Relaxed structures: Pmmn Cu3Ge(001) on P41212 TeO2(101)

4 cells of Cu3Ge(001) on 2 of TeO2(101), with [2-10] along [010]; the film is strained by +3.6% and −4.6% in the plane and +0.9% along its normal. The learned potential PET-MAD placed the film on the substrate, for up to three pairs of terminations. DFT then relaxed up to 6 Å on each side of the interface, with the rest of the substrate held and the rest of the film rigid, and the same atoms of each slab alone.

The interface (72 Cu, 24 Ge, 80 O and 40 Te atoms), relaxed in r2SCAN+rVV10:
216
Lattice="-9.5518 0 0 -4.7759 -8.9761 0 0 0 46.08" pbc="T T F"
O -10.459 -8.744 6.671
O -5.684 -8.744 6.671
Te -9.595 -1.51 6.773
Te -4.819 -1.51 6.773
O -8.831 -3.563 6.914
O -4.055 -3.563 6.914
O -10.3 -6.005 7.172
O -5.524 -6.005 7.172
Te -11.651 -7.28 7.501
Te -6.876 -7.28 7.501
O -6.179 -2.268 7.851
O -1.404 -2.268 7.851
O -8.517 -0.826 8.26
O -3.741 -0.826 8.26
Te -9.382 -4.583 8.396
Te -4.606 -4.583 8.396
O -7.988 -5.852 8.652
O -3.212 -5.852 8.652
O -11.215 -7.925 9.239
O -6.44 -7.925 9.239
O -7.931 -3.403 9.543
O -3.155 -3.403 9.543
Te -7.28 -1.658 9.534
Te -2.504 -1.658 9.534
Te -9.642 -7.581 10.683
Te -4.866 -7.581 10.683
O -8.893 -1.232 10.844
O -4.117 -1.232 10.844
O -10.198 -5.793 10.895
O -5.422 -5.793 10.895
O -10.7 -3.18 11.402
O -5.924 -3.18 11.402
Te -11.831 -4.686 11.704
Te -7.055 -4.686 11.704
O -10.784 -8.469 11.907
O -6.008 -8.469 11.907
O -13.172 -7.116 12.327
O -8.396 -7.116 12.327
Te -9.443 -1.923 12.53
Te -4.667 -1.923 12.53
O -8.319 -3.409 12.817
O -3.543 -3.409 12.817
O -7.82 -0.836 13.341
O -3.045 -0.836 13.341
O -11.283 -5.283 13.406
O -6.507 -5.283 13.406
Te -12.049 -8.02 13.541
Te -7.273 -8.02 13.541
Te -9.661 -5.024 14.737
Te -4.885 -5.024 14.737
O -13.671 -7.761 14.872
O -8.895 -7.761 14.872
O -10.208 -3.232 14.938
O -5.432 -3.232 14.938
O -5.931 -0.659 15.461
O -1.155 -0.659 15.461
Te -7.055 -2.145 15.748
Te -2.279 -2.145 15.748
O -10.784 -5.927 15.951
O -6.008 -5.927 15.951
O -8.396 -4.575 16.371
O -3.62 -4.575 16.371
Te -9.443 -8.358 16.574
Te -4.667 -8.358 16.574
O -8.319 -0.868 16.861
O -3.543 -0.868 16.861
O -12.596 -7.271 17.384
O -7.82 -7.271 17.384
O -6.507 -2.742 17.45
O -1.731 -2.742 17.45
Te -12.049 -5.479 17.585
Te -7.273 -5.479 17.585
Te -9.661 -2.483 18.781
Te -4.885 -2.483 18.781
O -8.895 -5.22 18.916
O -4.119 -5.22 18.916
O -5.432 -0.691 18.981
O -0.656 -0.691 18.981
O -10.707 -7.094 19.505
O -5.931 -7.094 19.505
Te -11.831 -8.58 19.792
Te -7.055 -8.58 19.792
O -10.784 -3.386 19.995
O -6.008 -3.386 19.995
O -8.396 -2.034 20.415
O -3.62 -2.034 20.415
Te -9.425 -5.812 20.636
Te -4.666 -5.8 20.634
O -8.303 -7.294 20.927
O -13.106 -7.307 20.95
O -3.033 -4.715 21.443
O -7.809 -4.702 21.453
O -6.553 -0.289 21.476
O -1.726 -0.269 21.469
Te -7.246 -2.91 21.625
Te -2.463 -2.925 21.617
Te -9.726 -8.945 22.817
Te -4.843 -8.833 22.77
O -10.44 -7.182 22.939
O -5.609 -7.119 22.88
O -8.785 -2.614 23.092
O -3.943 -2.615 23.107
O -10.368 -4.689 23.668
O -5.614 -4.607 23.658
Te -11.735 -5.986 23.989
Te -6.966 -5.91 23.975
O -5.983 -0.909 24.037
O -1.226 -0.796 24.028
O -13.205 -8.238 24.322
O -8.397 -8.246 24.345
Te -9.367 -3.259 24.766
Te -4.585 -3.207 24.781
O -7.951 -4.459 25.256
O -3.197 -4.42 25.299
O -6.327 -6.714 25.538
Te -2.357 -0.071 25.485
O -11.17 -6.733 25.604
O -8.155 -1.828 25.702
O -3.267 -1.76 25.685
Te -7.382 -0.02 25.807
Cu -2.682 -4.203 27.444
Cu -6.187 -6.394 27.52
Cu -7.481 -4.254 27.514
Cu -10.97 -6.403 27.566
Cu -4.932 -8.648 27.723
Cu -8.614 -1.957 27.709
Cu -3.815 -1.937 27.671
Cu -9.754 -8.657 27.78
Ge -9.85 -4.173 28.238
Ge -3.845 -6.373 28.298
Cu -5.061 -4.177 28.315
Ge -6.181 -1.974 28.34
Cu -8.599 -6.419 28.383
Cu -1.425 -1.921 28.432
Cu -12.173 -8.629 28.483
Ge -7.377 -8.631 28.46
Cu -11.589 -5.294 29.81
Ge -6.805 -5.302 29.791
Ge -3.236 -3.084 29.81
Ge -10.395 -7.515 29.88
Cu -5.604 -7.511 29.876
Cu -8.005 -3.086 29.852
Ge -9.196 -0.835 29.946
Cu -4.412 -0.842 29.949
Cu -9.186 -5.278 30.641
Cu -4.443 -5.289 30.645
Cu -8.018 -7.551 30.691
Cu -12.783 -7.513 30.672
Cu -10.412 -3.095 30.658
Cu -5.609 -3.056 30.662
Cu -6.814 -0.838 30.68
Cu -2.02 -0.814 30.709
Cu -9.797 -8.671 32.14
Cu -5.024 -8.658 32.138
Cu -10.991 -6.417 32.099
Cu -6.211 -6.411 32.107
Cu -7.412 -4.192 32.098
Cu -2.632 -4.199 32.097
Cu -8.599 -1.956 32.117
Cu -3.826 -1.97 32.128
Cu -12.187 -8.674 32.921
Ge -7.409 -8.672 32.891
Cu -8.605 -6.43 32.921
Ge -3.827 -6.428 32.891
Ge -9.797 -4.184 32.891
Cu -5.023 -4.186 32.921
Ge -6.215 -1.94 32.891
Cu -1.442 -1.942 32.921
Ge -10.396 -7.552 34.424
Cu -5.619 -7.551 34.394
Cu -11.589 -5.307 34.394
Ge -6.814 -5.308 34.424
Cu -8.007 -3.063 34.394
Ge -3.232 -3.064 34.424
Ge -9.202 -0.82 34.424
Cu -4.425 -0.819 34.394
Cu -8.017 -7.561 35.138
Cu -12.777 -7.548 35.139
Cu -9.195 -5.304 35.139
Cu -4.435 -5.317 35.138
Cu -10.405 -3.073 35.138
Cu -5.613 -3.06 35.139
Cu -6.823 -0.829 35.138
Cu -2.031 -0.816 35.139
Cu -9.797 -8.664 36.666
Cu -5.03 -8.69 36.664
Cu -11 -6.446 36.664
Cu -6.215 -6.42 36.666
Cu -7.418 -4.202 36.664
Cu -2.633 -4.176 36.666
Cu -3.836 -1.958 36.664
Cu -8.603 -1.932 36.666
Cu -12.191 -8.678 37.31
Ge -7.411 -8.675 37.325
Cu -8.609 -6.434 37.31
Ge -3.829 -6.431 37.325
Ge -9.799 -4.188 37.325
Cu -5.027 -4.19 37.31
Ge -6.217 -1.943 37.325
Cu -1.445 -1.946 37.31
Cu -5.622 -7.554 38.937
Cu -11.592 -5.31 38.937
Cu -8.01 -3.066 38.937
Cu -4.428 -0.822 38.937
Ge -10.4 -7.555 39.107
Ge -6.818 -5.311 39.107
Ge -3.236 -3.067 39.107
Ge -9.206 -0.823 39.107
Cu -12.778 -7.554 39.487
Cu -8.02 -7.562 39.488
Cu -9.196 -5.31 39.487
Cu -4.438 -5.318 39.488
Cu -10.408 -3.074 39.488
Cu -5.614 -3.066 39.487
Cu -6.826 -0.83 39.488
Cu -2.032 -0.822 39.487

The strained slab of Pmmn Cu3Ge(001) alone (72 Cu and 24 Ge atoms), relaxed in r2SCAN+rVV10:
96
Lattice="-9.5518 0 0 -4.7759 -8.9761 0 0 0 25.6" pbc="T T F"
Cu -9.782 -8.661 6.93
Cu -5.007 -8.666 6.93
Cu -10.977 -6.422 6.93
Cu -6.2 -6.417 6.93
Cu -7.395 -4.178 6.93
Cu -2.618 -4.173 6.93
Cu -8.588 -1.929 6.93
Cu -3.813 -1.934 6.93
Ge -7.394 -8.663 7.188
Ge -3.812 -6.419 7.188
Ge -9.782 -4.175 7.188
Ge -6.2 -1.931 7.188
Cu -12.17 -8.663 7.516
Cu -8.588 -6.419 7.516
Cu -5.006 -4.175 7.516
Cu -1.425 -1.931 7.516
Ge -10.376 -7.54 9.096
Cu -5.598 -7.539 9.104
Cu -11.568 -5.295 9.104
Ge -6.794 -5.296 9.096
Cu -7.986 -3.051 9.104
Ge -3.212 -3.052 9.096
Ge -9.182 -0.808 9.096
Cu -4.404 -0.807 9.104
Cu -7.995 -7.559 9.782
Cu -12.755 -7.518 9.783
Cu -9.173 -5.274 9.783
Cu -4.413 -5.315 9.782
Cu -10.383 -3.071 9.782
Cu -5.591 -3.03 9.783
Cu -6.801 -0.827 9.782
Cu -2.009 -0.786 9.783
Cu -9.772 -8.661 11.294
Cu -5.005 -8.66 11.294
Cu -10.975 -6.416 11.294
Cu -6.19 -6.417 11.294
Cu -7.394 -4.172 11.294
Cu -2.608 -4.173 11.294
Cu -8.578 -1.929 11.294
Cu -3.811 -1.928 11.294
Ge -7.388 -8.659 12.036
Ge -3.806 -6.415 12.036
Ge -9.775 -4.171 12.036
Ge -6.194 -1.927 12.036
Cu -12.166 -8.661 12.066
Cu -8.584 -6.417 12.066
Cu -5.002 -4.173 12.066
Cu -1.42 -1.929 12.066
Cu -5.598 -7.539 13.538
Cu -11.568 -5.295 13.538
Cu -7.986 -3.05 13.538
Cu -4.404 -0.806 13.538
Ge -10.375 -7.54 13.569
Ge -6.793 -5.296 13.569
Ge -3.211 -3.051 13.569
Ge -9.181 -0.807 13.569
Cu -12.755 -7.536 14.284
Cu -7.995 -7.548 14.283
Cu -9.174 -5.291 14.284
Cu -4.414 -5.304 14.283
Cu -10.383 -3.06 14.283
Cu -5.592 -3.047 14.284
Cu -6.801 -0.816 14.283
Cu -2.01 -0.803 14.284
Cu -9.775 -8.651 15.811
Cu -5.009 -8.677 15.809
Cu -10.979 -6.433 15.809
Cu -6.194 -6.407 15.811
Cu -7.397 -4.189 15.809
Cu -2.612 -4.163 15.811
Cu -8.581 -1.919 15.811
Cu -3.815 -1.945 15.809
Cu -12.169 -8.665 16.455
Ge -7.39 -8.663 16.469
Cu -8.588 -6.422 16.455
Ge -3.808 -6.419 16.469
Ge -9.778 -4.175 16.469
Cu -5.006 -4.178 16.455
Ge -6.196 -1.931 16.469
Cu -1.424 -1.933 16.455
Cu -5.601 -7.541 18.082
Cu -11.571 -5.297 18.082
Cu -7.989 -3.053 18.082
Cu -4.407 -0.809 18.082
Ge -10.379 -7.542 18.252
Ge -6.797 -5.298 18.252
Ge -3.215 -3.054 18.252
Ge -9.185 -0.81 18.252
Cu -12.757 -7.541 18.631
Cu -7.999 -7.549 18.633
Cu -9.175 -5.297 18.631
Cu -4.417 -5.305 18.633
Cu -10.387 -3.061 18.633
Cu -5.593 -3.053 18.631
Cu -6.805 -0.817 18.633
Cu -2.011 -0.809 18.631

The interface (72 Cu, 24 Ge, 80 O and 40 Te atoms), relaxed in r2SCAN+rVV10:
216
Lattice="-9.5518 0 0 -4.7759 -8.9761 0 0 0 46.08" pbc="T T F"
O -10.459 -8.744 6.569
O -5.684 -8.744 6.569
Te -9.595 -1.51 6.671
Te -4.819 -1.51 6.671
O -8.831 -3.563 6.812
O -4.055 -3.563 6.812
O -10.3 -6.005 7.07
O -5.524 -6.005 7.07
Te -11.651 -7.28 7.4
Te -6.876 -7.28 7.4
O -6.179 -2.268 7.749
O -1.404 -2.268 7.749
O -8.517 -0.826 8.158
O -3.741 -0.826 8.158
Te -9.382 -4.583 8.294
Te -4.606 -4.583 8.294
O -7.988 -5.852 8.55
O -3.212 -5.852 8.55
O -11.215 -7.925 9.138
O -6.44 -7.925 9.138
O -7.931 -3.403 9.442
O -3.155 -3.403 9.442
Te -7.28 -1.658 9.432
Te -2.504 -1.658 9.432
Te -9.642 -7.581 10.581
Te -4.866 -7.581 10.581
O -8.893 -1.232 10.742
O -4.117 -1.232 10.742
O -10.198 -5.793 10.793
O -5.422 -5.793 10.793
O -10.7 -3.18 11.3
O -5.924 -3.18 11.3
Te -11.831 -4.686 11.602
Te -7.055 -4.686 11.602
O -10.784 -8.469 11.806
O -6.008 -8.469 11.806
O -13.172 -7.116 12.225
O -8.396 -7.116 12.225
Te -9.443 -1.923 12.429
Te -4.667 -1.923 12.429
O -8.319 -3.409 12.716
O -3.543 -3.409 12.716
O -7.82 -0.836 13.239
O -3.045 -0.836 13.239
O -11.283 -5.283 13.304
O -6.507 -5.283 13.304
Te -12.049 -8.02 13.44
Te -7.273 -8.02 13.44
Te -9.661 -5.024 14.635
Te -4.885 -5.024 14.635
O -13.671 -7.761 14.771
O -8.895 -7.761 14.771
O -10.208 -3.232 14.836
O -5.432 -3.232 14.836
O -5.931 -0.659 15.359
O -1.155 -0.659 15.359
Te -7.055 -2.145 15.646
Te -2.279 -2.145 15.646
O -10.784 -5.927 15.849
O -6.008 -5.927 15.849
O -8.396 -4.575 16.269
O -3.62 -4.575 16.269
Te -9.443 -8.358 16.472
Te -4.667 -8.358 16.472
O -8.319 -0.868 16.76
O -3.543 -0.868 16.76
O -12.596 -7.271 17.283
O -7.82 -7.271 17.283
O -6.507 -2.742 17.348
O -1.731 -2.742 17.348
Te -12.049 -5.479 17.483
Te -7.273 -5.479 17.483
Te -9.661 -2.483 18.679
Te -4.885 -2.483 18.679
O -8.895 -5.22 18.814
O -4.119 -5.22 18.814
O -5.432 -0.691 18.88
O -0.656 -0.691 18.88
O -10.707 -7.094 19.403
O -5.931 -7.094 19.403
Te -11.831 -8.58 19.69
Te -7.055 -8.58 19.69
O -10.784 -3.386 19.893
O -6.008 -3.386 19.893
O -8.396 -2.034 20.313
O -3.62 -2.034 20.313
Te -9.445 -5.81 20.527
Te -4.653 -5.818 20.534
O -13.07 -7.288 20.818
O -8.327 -7.307 20.85
O -7.806 -4.708 21.342
O -3.048 -4.699 21.373
O -6.516 -0.275 21.368
O -1.765 -0.283 21.374
Te -7.24 -2.915 21.515
Te -2.465 -2.91 21.526
Te -4.922 -8.967 22.714
Te -9.638 -8.849 22.706
O -10.411 -7.117 22.794
O -5.601 -7.198 22.856
O -8.793 -2.576 22.905
O -3.977 -2.606 23.065
O -10.497 -4.551 23.444
O -5.574 -4.719 23.554
Te -7.003 -5.989 23.788
Te -11.755 -5.925 23.856
O -1.161 -0.927 23.95
O -5.979 -0.81 23.981
O -8.415 -8.193 24.164
O -13.104 -8.254 24.258
Te -9.398 -3.21 24.576
Te -4.623 -3.318 24.682
O -8.022 -4.466 24.891
O -3.175 -4.468 25.18
O -10.97 -6.638 25.431
O -6.521 -6.702 25.477
O -7.986 -1.85 25.547
Te -7.167 -0.136 25.462
Te -7.368 -8.798 25.743
O -3.475 -1.743 25.743
Ge -10.815 -6.376 27.382
Cu -6.031 -6.356 27.448
Cu -2.527 -4.244 27.469
Ge -4.816 -8.666 27.584
Cu -9.524 -8.592 27.628
Ge -7.28 -4.202 27.632
Cu -8.441 -2.004 27.585
Ge -3.705 -2.023 27.622
Cu -9.682 -4.207 28.243
Cu -11.951 -8.599 28.35
Cu -8.483 -6.379 28.312
Cu -3.619 -6.438 28.299
Cu -4.899 -4.171 28.289
Cu -1.308 -1.928 28.35
Cu -6.015 -1.923 28.369
Cu -7.219 -8.669 28.455
Cu -5.431 -7.523 29.742
Cu -8.996 -0.806 29.746
Cu -10.206 -7.532 29.844
Cu -11.425 -5.317 29.789
Cu -6.63 -5.325 29.784
Cu -7.843 -3.071 29.796
Cu -3.031 -3.099 29.807
Cu -4.247 -0.829 29.856
Cu -12.613 -7.54 30.602
Ge -7.834 -7.537 30.594
Cu -9.035 -5.288 30.568
Ge -4.248 -5.307 30.558
Ge -10.213 -3.067 30.57
Cu -5.444 -3.082 30.601
Ge -6.636 -0.813 30.587
Cu -1.827 -0.82 30.633
Cu -8.438 -1.925 32.048
Cu -9.621 -8.674 32.117
Ge -4.841 -8.665 32.119
Ge -10.824 -6.423 32.1
Cu -6.032 -6.434 32.05
Ge -7.238 -4.18 32.104
Cu -2.462 -4.187 32.096
Ge -3.645 -1.946 32.108
Cu -12.02 -8.671 32.878
Cu -7.226 -8.673 32.878
Cu -8.438 -6.427 32.878
Cu -3.644 -6.429 32.878
Cu -9.614 -4.185 32.878
Cu -4.856 -4.183 32.878
Cu -6.032 -1.941 32.878
Cu -1.274 -1.939 32.878
Cu -10.21 -7.55 34.33
Cu -5.453 -7.549 34.33
Cu -11.423 -5.305 34.33
Cu -6.628 -5.306 34.33
Cu -7.841 -3.061 34.33
Cu -3.047 -3.062 34.33
Cu -9.016 -0.818 34.33
Cu -4.259 -0.817 34.33
Cu -12.607 -7.549 35.126
Ge -7.83 -7.549 35.06
Cu -9.025 -5.305 35.126
Ge -4.248 -5.305 35.06
Ge -10.217 -3.061 35.06
Cu -5.443 -3.061 35.126
Ge -6.636 -0.817 35.06
Cu -1.861 -0.817 35.126
Cu -9.626 -8.672 36.576
Ge -4.848 -8.673 36.602
Ge -10.818 -6.429 36.602
Cu -6.045 -6.428 36.576
Ge -7.236 -4.185 36.602
Cu -2.463 -4.184 36.576
Cu -8.432 -1.94 36.576
Ge -3.654 -1.941 36.602
Cu -12.011 -8.693 37.336
Cu -7.239 -8.658 37.334
Cu -8.429 -6.449 37.336
Cu -3.658 -6.414 37.334
Cu -9.627 -4.17 37.334
Cu -4.847 -4.205 37.336
Cu -1.265 -1.961 37.336
Cu -6.046 -1.926 37.334
Cu -10.202 -7.561 38.837
Cu -5.463 -7.545 38.833
Cu -11.432 -5.301 38.833
Cu -6.62 -5.317 38.837
Cu -7.85 -3.057 38.833
Cu -3.038 -3.073 38.837
Cu -9.008 -0.829 38.837
Cu -4.269 -0.813 38.833
Cu -12.608 -7.553 39.486
Cu -9.026 -5.309 39.486
Cu -5.444 -3.065 39.486
Cu -1.862 -0.821 39.486
Ge -7.831 -7.552 39.594
Ge -4.25 -5.308 39.594
Ge -10.219 -3.064 39.594
Ge -6.638 -0.82 39.594

The strained slab of Pmmn Cu3Ge(001) alone (72 Cu and 24 Ge atoms), relaxed in r2SCAN+rVV10:
96
Lattice="-9.5518 0 0 -4.7759 -8.9761 0 0 0 25.6" pbc="T T F"
Ge -4.842 -8.663 6.711
Ge -10.813 -6.42 6.711
Ge -7.23 -4.175 6.711
Ge -3.648 -1.931 6.711
Cu -9.618 -8.664 6.843
Cu -6.037 -6.419 6.843
Cu -2.454 -4.175 6.843
Cu -8.424 -1.931 6.843
Cu -12.027 -8.652 7.503
Cu -7.21 -8.674 7.503
Cu -8.445 -6.409 7.503
Cu -3.629 -6.429 7.503
Cu -9.598 -4.186 7.503
Cu -4.863 -4.164 7.503
Cu -6.016 -1.941 7.503
Cu -1.281 -1.921 7.503
Cu -5.44 -7.561 8.997
Cu -10.214 -7.522 8.998
Cu -11.41 -5.317 8.997
Cu -6.632 -5.278 8.998
Cu -7.828 -3.073 8.997
Cu -3.05 -3.034 8.998
Cu -9.02 -0.79 8.997
Cu -4.246 -0.829 8.997
Cu -12.603 -7.541 9.782
Ge -7.827 -7.541 9.765
Cu -9.021 -5.296 9.783
Ge -4.245 -5.296 9.764
Ge -10.215 -3.053 9.764
Cu -5.439 -3.052 9.783
Ge -6.633 -0.808 9.764
Cu -1.857 -0.809 9.783
Cu -9.617 -8.662 11.252
Ge -4.841 -8.662 11.314
Ge -10.811 -6.418 11.314
Cu -6.035 -6.418 11.252
Ge -7.229 -4.174 11.314
Cu -2.453 -4.174 11.252
Cu -8.423 -1.93 11.252
Ge -3.647 -1.931 11.314
Cu -12.014 -8.661 12.072
Cu -7.22 -8.663 12.072
Cu -8.432 -6.417 12.072
Cu -3.638 -6.419 12.072
Cu -9.608 -4.175 12.072
Cu -4.85 -4.173 12.072
Cu -6.026 -1.931 12.072
Cu -1.268 -1.929 12.072
Cu -10.204 -7.54 13.524
Cu -5.447 -7.539 13.524
Cu -11.417 -5.295 13.524
Cu -6.622 -5.296 13.524
Cu -7.835 -3.051 13.524
Cu -3.041 -3.052 13.524
Cu -9.01 -0.808 13.524
Cu -4.253 -0.807 13.524
Cu -12.601 -7.539 14.32
Ge -7.824 -7.539 14.254
Cu -9.019 -5.295 14.32
Ge -4.242 -5.295 14.254
Ge -10.211 -3.051 14.254
Cu -5.437 -3.051 14.32
Ge -6.63 -0.807 14.254
Cu -1.855 -0.807 14.32
Cu -9.62 -8.662 15.77
Ge -4.842 -8.663 15.796
Ge -10.812 -6.419 15.796
Cu -6.038 -6.418 15.77
Ge -7.23 -4.175 15.796
Cu -2.457 -4.174 15.77
Cu -8.427 -1.93 15.77
Ge -3.648 -1.931 15.796
Cu -12.005 -8.683 16.529
Cu -7.234 -8.648 16.528
Cu -8.423 -6.439 16.529
Cu -3.652 -6.404 16.528
Cu -9.621 -4.16 16.528
Cu -4.841 -4.195 16.529
Cu -1.259 -1.951 16.529
Cu -6.04 -1.916 16.528
Cu -10.196 -7.551 18.031
Cu -5.457 -7.535 18.027
Cu -11.426 -5.291 18.027
Cu -6.614 -5.307 18.031
Cu -3.032 -3.063 18.031
Cu -7.844 -3.047 18.027
Cu -9.002 -0.819 18.031
Cu -4.263 -0.803 18.027
Cu -12.602 -7.543 18.68
Cu -9.02 -5.299 18.68
Cu -5.438 -3.055 18.68
Cu -1.856 -0.811 18.68
Ge -7.825 -7.542 18.788
Ge -4.244 -5.298 18.788
Ge -10.213 -3.054 18.788
Ge -6.631 -0.81 18.788
